Relaxed structures from a DFT study of Co(CH3C(O)CHC(CH2)O) adsorbed on Co(0001)

They can include metastable forms and reference structures, such as a clean host or a free molecule. Learned potentials proposed many of the starting structures, and made any amorphous part.

A slab (C5Co65H6O2, net moment 105.8 μB), relaxed in rev-vdW-DF2 with the first 32 atoms held:
78
Lattice="9.913 0 0 -4.9565 8.5849 0 0 0 25" pbc="T T F"
Co 0 1.431 6
Co 2.478 1.431 6
Co 4.957 1.431 6
Co 7.435 1.431 6
Co -1.239 3.577 6
Co 1.239 3.577 6
Co 3.717 3.577 6
Co 6.196 3.577 6
Co -2.478 5.723 6
Co 0 5.723 6
Co 2.478 5.723 6
Co 4.957 5.723 6
Co -3.717 7.87 6
Co -1.239 7.87 6
Co 1.239 7.87 6
Co 3.717 7.87 6
Co 1.239 0.715 8.001
Co 3.717 0.715 8.001
Co 6.196 0.715 8.001
Co 8.674 0.715 8.001
Co 0 2.862 8.001
Co 2.478 2.862 8.001
Co 4.957 2.862 8.001
Co 7.435 2.862 8.001
Co -1.239 5.008 8.001
Co 1.239 5.008 8.001
Co 3.717 5.008 8.001
Co 6.196 5.008 8.001
Co -2.478 7.154 8.001
Co 0 7.154 8.001
Co 2.478 7.154 8.001
Co 4.957 7.154 8.001
Co -0.009 1.419 10.037
Co 2.484 1.438 10.031
Co -1.244 3.561 10.045
Co 1.251 3.576 10.036
Co 3.711 3.574 10.01
Co 6.228 3.561 10.034
Co -2.471 5.722 10.03
Co 0.011 5.717 10.03
Co 2.486 5.722 10.029
Co 4.963 5.72 10.032
Co -3.707 7.866 10.033
Co -1.23 7.864 10.021
Co 1.242 7.875 10.033
Co 3.721 7.887 10.044
Co 4.965 1.417 10.055
Co 7.44 1.436 10.102
Co 0.045 2.878 11.942
Co 4.953 2.926 11.934
Co 2.487 7.115 11.943
Co 1.255 0.718 11.968
Co 3.665 0.677 12.011
Co 2.509 2.85 12.009
Co -1.227 5.02 11.961
Co 1.251 5.002 11.975
Co 3.724 5.001 11.97
Co 6.203 5.029 11.961
Co -2.476 7.148 11.973
Co -0.02 7.133 11.967
Co 4.963 7.143 11.972
Co 6.203 0.634 12.06
Co 8.737 0.704 12.063
Co 7.472 2.916 12.113
Co 4.853 1.634 13.745
C 8.908 0.516 14.112
O 6.531 0.608 14.063
C 7.694 1.281 14.091
C 7.694 2.73 14.269
H 3.833 8.062 14.437
H -0.118 1.015 14.515
H -1.232 3.155 14.478
C 6.613 3.436 14.905
O 5.421 2.998 15.031
H -2.035 5.177 15.225
H 6.112 5.495 15.201
C 6.893 4.785 15.51
H 6.841 4.696 16.608

A slab (C5Co65H6O2, net moment 105.6 μB), relaxed in rev-vdW-DF2 with the first 32 atoms held:
78
Lattice="9.913 0 0 -4.9565 8.5849 0 0 0 25" pbc="T T F"
Co 0 1.431 6
Co 2.478 1.431 6
Co 4.957 1.431 6
Co 7.435 1.431 6
Co -1.239 3.577 6
Co 1.239 3.577 6
Co 3.717 3.577 6
Co 6.196 3.577 6
Co -2.478 5.723 6
Co 0 5.723 6
Co 2.478 5.723 6
Co 4.957 5.723 6
Co -3.717 7.87 6
Co -1.239 7.87 6
Co 1.239 7.87 6
Co 3.717 7.87 6
Co 1.239 0.715 8.001
Co 3.717 0.715 8.001
Co 6.196 0.715 8.001
Co 8.674 0.715 8.001
Co 0 2.862 8.001
Co 2.478 2.862 8.001
Co 4.957 2.862 8.001
Co 7.435 2.862 8.001
Co -1.239 5.008 8.001
Co 1.239 5.008 8.001
Co 3.717 5.008 8.001
Co 6.196 5.008 8.001
Co -2.478 7.154 8.001
Co 0 7.154 8.001
Co 2.478 7.154 8.001
Co 4.957 7.154 8.001
Co 0.007 1.431 10.03
Co 2.5 1.416 10.046
Co 4.946 1.42 10.037
Co 7.444 1.436 10.035
Co -1.241 3.565 10.008
Co 1.244 3.576 10.031
Co 3.724 3.578 10.031
Co 6.207 3.572 10.031
Co 2.487 5.722 10.03
Co 4.96 5.726 10.021
Co 0.008 5.751 10.031
Co -3.707 7.861 10.034
Co 1.229 7.864 10.044
Co 3.722 7.876 10.03
Co -2.482 5.73 10.052
Co -1.227 7.862 10.102
Co 1.21 0.738 11.944
Co 6.236 0.74 11.94
Co -1.181 4.97 11.931
Co 8.678 0.726 11.975
Co 0.001 2.868 11.968
Co 2.474 2.868 11.971
Co 4.97 2.868 11.965
Co 7.443 2.89 12.007
Co 1.265 5 11.961
Co 3.718 5.005 11.973
Co 6.143 4.979 12.011
Co 4.929 7.142 11.967
Co 2.5 7.153 11.963
Co 3.74 0.771 12.059
Co -2.543 7.199 12.062
Co 0.07 7.157 12.113
Co -2.343 5.532 13.744
C 3.658 1.025 14.102
O -2.402 7.5 14.065
C -1.24 8.176 14.085
C 0.019 7.457 14.265
H 2.698 1.442 14.425
H 4.531 1.546 14.506
H 0.876 8.105 14.474
C 0.095 6.171 14.905
O -0.876 5.352 15.028
H 1.626 4.713 15.244
H 2.234 6.401 15.214
C 1.403 5.754 15.521
H 1.302 5.789 16.618

A slab (C5Co65H6O2, net moment 105.4 μB), relaxed in rev-vdW-DF2 with the first 32 atoms held:
78
Lattice="9.913 0 0 -4.9565 8.5849 0 0 0 25" pbc="T T F"
Co 0 1.431 6
Co 2.478 1.431 6
Co 4.957 1.431 6
Co 7.435 1.431 6
Co -1.239 3.577 6
Co 1.239 3.577 6
Co 3.717 3.577 6
Co 6.196 3.577 6
Co -2.478 5.723 6
Co 0 5.723 6
Co 2.478 5.723 6
Co 4.957 5.723 6
Co -3.717 7.87 6
Co -1.239 7.87 6
Co 1.239 7.87 6
Co 3.717 7.87 6
Co 1.239 0.715 8.001
Co 3.717 0.715 8.001
Co 6.196 0.715 8.001
Co 8.674 0.715 8.001
Co 0 2.862 8.001
Co 2.478 2.862 8.001
Co 4.957 2.862 8.001
Co 7.435 2.862 8.001
Co -1.239 5.008 8.001
Co 1.239 5.008 8.001
Co 3.717 5.008 8.001
Co 6.196 5.008 8.001
Co -2.478 7.154 8.001
Co 0 7.154 8.001
Co 2.478 7.154 8.001
Co 4.957 7.154 8.001
Co 0.001 1.418 10.021
Co 2.484 1.43 10.022
Co 4.966 1.43 10.025
Co 7.442 1.419 10.012
Co -1.229 3.565 10.04
Co 1.247 3.576 10.018
Co 3.725 3.575 10.022
Co 6.203 3.599 10.031
Co -2.5 5.731 10.035
Co 0.021 5.731 9.995
Co -3.704 7.85 10.047
Co -1.241 7.86 10.039
Co 1.256 7.866 10.047
Co 2.486 5.724 10.066
Co 4.962 5.712 10.086
Co 3.724 7.86 10.063
Co 1.245 0.728 11.95
Co -1.212 5.043 11.902
Co 3.734 0.734 11.954
Co 6.199 0.722 11.966
Co 8.675 0.765 11.976
Co 0.047 2.827 12.027
Co 7.387 2.82 11.979
Co 2.476 2.853 11.96
Co 4.956 2.866 11.953
Co 3.674 4.944 12.029
Co 1.199 4.971 11.958
Co 0.017 7.162 11.962
Co 5.007 7.203 12.03
Co 6.218 5.029 12.103
Co -2.412 7.178 12.067
Co 2.459 7.179 12.057
O 3.595 6.294 13.499
Co -1.321 3.672 13.676
C 4.796 6.755 13.987
C 5.799 5.678 14.09
C -2.047 7.174 14.109
C -2.715 5.912 14.382
H -2.587 8.084 14.391
H 5.404 4.729 14.487
H -1.014 7.184 14.478
H 3.88 8.563 14.706
O -2.014 4.916 14.876
C 4.646 7.84 15.02
H -4.331 8.378 15.207
H 4.324 7.379 15.973

A slab (C5Co65H6O2, net moment 105.9 μB), relaxed in rev-vdW-DF2 with the first 32 atoms held:
78
Lattice="9.913 0 0 -4.9565 8.5849 0 0 0 25" pbc="T T F"
Co 0 1.431 6
Co 2.478 1.431 6
Co 4.957 1.431 6
Co 7.435 1.431 6
Co -1.239 3.577 6
Co 1.239 3.577 6
Co 3.717 3.577 6
Co 6.196 3.577 6
Co -2.478 5.723 6
Co 0 5.723 6
Co 2.478 5.723 6
Co 4.957 5.723 6
Co -3.717 7.87 6
Co -1.239 7.87 6
Co 1.239 7.87 6
Co 3.717 7.87 6
Co 1.239 0.715 8.001
Co 3.717 0.715 8.001
Co 6.196 0.715 8.001
Co 8.674 0.715 8.001
Co 0 2.862 8.001
Co 2.478 2.862 8.001
Co 4.957 2.862 8.001
Co 7.435 2.862 8.001
Co -1.239 5.008 8.001
Co 1.239 5.008 8.001
Co 3.717 5.008 8.001
Co 6.196 5.008 8.001
Co -2.478 7.154 8.001
Co 0 7.154 8.001
Co 2.478 7.154 8.001
Co 4.957 7.154 8.001
Co 0.029 1.422 10.012
Co 2.487 1.417 10.05
Co 7.423 1.43 10.007
Co -1.226 3.567 10.037
Co 1.244 3.57 10.032
Co 3.735 3.574 10.03
Co 6.199 3.58 10.033
Co -2.473 5.722 10.033
Co 0.01 5.717 10.024
Co 2.492 5.708 10.009
Co -1.233 7.869 10.041
Co 1.25 7.881 10.018
Co 4.96 1.424 10.058
Co 4.965 5.74 10.061
Co -3.719 7.866 10.1
Co 3.736 7.853 10.057
Co 8.66 0.781 11.915
Co 3.734 0.715 12.021
Co 6.211 0.699 12.011
Co 0.011 2.859 11.984
Co 2.497 2.892 11.953
Co 4.967 2.863 11.979
Co 7.427 2.869 11.966
Co -1.222 4.993 11.966
Co 1.239 4.996 11.968
Co 3.713 5.003 11.976
Co 6.207 4.997 11.969
Co -2.419 7.132 11.995
Co 0.039 7.137 11.952
Co 2.424 7.101 11.97
Co 1.27 0.743 12.072
Co 4.935 7.127 12.149
C -2.488 8.434 13.696
Co 3.342 8.172 13.762
H -2.264 7.343 13.893
C 1.105 0.14 14.136
O 5.213 7.68 14.112
H 3.258 0.469 14.165
C 0.736 1.405 14.676
H 1.54 2.128 14.818
O 8.333 0.984 15.084
C -0.54 1.736 15.189
H -1.47 3.649 15.283
C -0.752 3.056 15.874
H 0.179 3.626 15.982
H -1.204 2.891 16.863

A slab (C5Co65H6O2, net moment 105.1 μB), relaxed in rev-vdW-DF2 with the first 32 atoms held:
78
Lattice="9.913 0 0 -4.9565 8.5849 0 0 0 25" pbc="T T F"
Co 0 1.431 6
Co 2.478 1.431 6
Co 4.957 1.431 6
Co 7.435 1.431 6
Co -1.239 3.577 6
Co 1.239 3.577 6
Co 3.717 3.577 6
Co 6.196 3.577 6
Co -2.478 5.723 6
Co 0 5.723 6
Co 2.478 5.723 6
Co 4.957 5.723 6
Co -3.717 7.87 6
Co -1.239 7.87 6
Co 1.239 7.87 6
Co 3.717 7.87 6
Co 1.239 0.715 8.001
Co 3.717 0.715 8.001
Co 6.196 0.715 8.001
Co 8.674 0.715 8.001
Co 0 2.862 8.001
Co 2.478 2.862 8.001
Co 4.957 2.862 8.001
Co 7.435 2.862 8.001
Co -1.239 5.008 8.001
Co 1.239 5.008 8.001
Co 3.717 5.008 8.001
Co 6.196 5.008 8.001
Co -2.478 7.154 8.001
Co 0 7.154 8.001
Co 2.478 7.154 8.001
Co 4.957 7.154 8.001
Co -0.004 1.403 10.002
Co 2.479 1.44 10.033
Co 4.961 1.429 10.012
Co 7.452 1.432 10.031
Co -1.239 3.587 10.028
Co 1.262 3.601 10.008
Co 3.722 3.585 10.047
Co 6.198 3.586 10
Co 2.481 5.731 10.047
Co 4.947 5.731 10.043
Co -3.695 7.859 10.043
Co 1.234 7.866 10.018
Co -2.474 5.724 10.06
Co 0 5.718 10.064
Co -1.233 7.854 10.065
Co 3.726 7.88 10.05
Co 3.724 0.731 11.947
Co 6.209 0.749 11.945
Co 0.061 2.813 11.881
Co 4.969 2.842 11.949
Co 1.25 0.701 11.959
Co 8.682 0.756 12.049
Co 2.503 2.859 12.004
Co 7.371 2.853 11.994
Co 1.249 4.982 12.044
Co 3.712 5.012 12.027
Co 6.14 4.977 11.952
Co 0.066 7.194 12.024
Co 2.501 7.207 11.967
Co 4.962 7.169 11.976
Co -1.295 4.985 12.066
Co -2.486 7.128 12.07
Co -1.086 3.1 13.708
C 2.374 4.316 13.733
O -1.537 6.304 13.664
C 0.866 6.329 13.914
H 3.242 4.954 14.036
C -0.417 6.992 14.002
H 2.498 3.287 14.13
C 1.056 4.875 14.08
H 1.721 6.94 14.251
H 3.505 0.22 14.546
O 0.144 4.124 14.666
C -0.615 8.179 14.901
H 5.25 0.208 14.96
H -0.867 7.82 15.916

A slab (C5Co65H6O2, net moment 105.5 μB), relaxed in rev-vdW-DF2 with the first 32 atoms held:
78
Lattice="9.913 0 0 -4.9565 8.5849 0 0 0 25" pbc="T T F"
Co 0 1.431 6
Co 2.478 1.431 6
Co 4.957 1.431 6
Co 7.435 1.431 6
Co -1.239 3.577 6
Co 1.239 3.577 6
Co 3.717 3.577 6
Co 6.196 3.577 6
Co -2.478 5.723 6
Co 0 5.723 6
Co 2.478 5.723 6
Co 4.957 5.723 6
Co -3.717 7.87 6
Co -1.239 7.87 6
Co 1.239 7.87 6
Co 3.717 7.87 6
Co 1.239 0.715 8.001
Co 3.717 0.715 8.001
Co 6.196 0.715 8.001
Co 8.674 0.715 8.001
Co 0 2.862 8.001
Co 2.478 2.862 8.001
Co 4.957 2.862 8.001
Co 7.435 2.862 8.001
Co -1.239 5.008 8.001
Co 1.239 5.008 8.001
Co 3.717 5.008 8.001
Co 6.196 5.008 8.001
Co -2.478 7.154 8.001
Co 0 7.154 8.001
Co 2.478 7.154 8.001
Co 4.957 7.154 8.001
Co 0 1.439 10.033
Co 2.488 1.414 10.029
Co 4.946 1.434 10.028
Co 7.442 1.436 10.038
Co 1.226 3.573 10.022
Co 3.746 3.583 9.984
Co -2.463 5.714 10.038
Co 4.966 5.719 10.028
Co -3.709 7.839 9.985
Co -1.236 7.867 10.042
Co -1.221 3.574 10.072
Co 6.215 3.569 10.052
Co 0.013 5.737 10.054
Co 2.478 5.725 10.052
Co 1.239 7.867 10.056
Co 3.711 7.866 10.051
Co 1.203 0.61 11.912
Co 6.165 0.764 11.936
Co 2.539 2.912 11.899
Co 3.752 5.004 11.95
Co 8.653 0.708 11.992
Co 4.952 2.868 11.977
Co 7.438 2.857 12.034
Co 1.277 4.949 12.016
Co -1.228 5.034 11.982
Co 6.202 5.011 11.97
Co 4.941 7.134 11.96
Co -2.488 7.156 11.972
Co -0.029 7.225 12.046
Co 3.709 0.722 12.052
Co 0.011 2.807 12.126
Co 2.468 7.174 12.056
O 1.098 6.696 13.604
Co 2.096 1.636 13.656
C -1.24 2.392 13.809
C 0.067 4.541 13.796
H -0.927 5.088 13.844
H 7.726 2.981 13.971
C 1.214 5.404 14.014
C -0.021 3.115 14.176
H 8.606 1.404 14.291
H 3.21 5.73 14.714
O 0.939 2.499 14.848
C 2.306 5.18 15.017
H 2.536 4.12 15.149
H 1.97 5.583 15.99
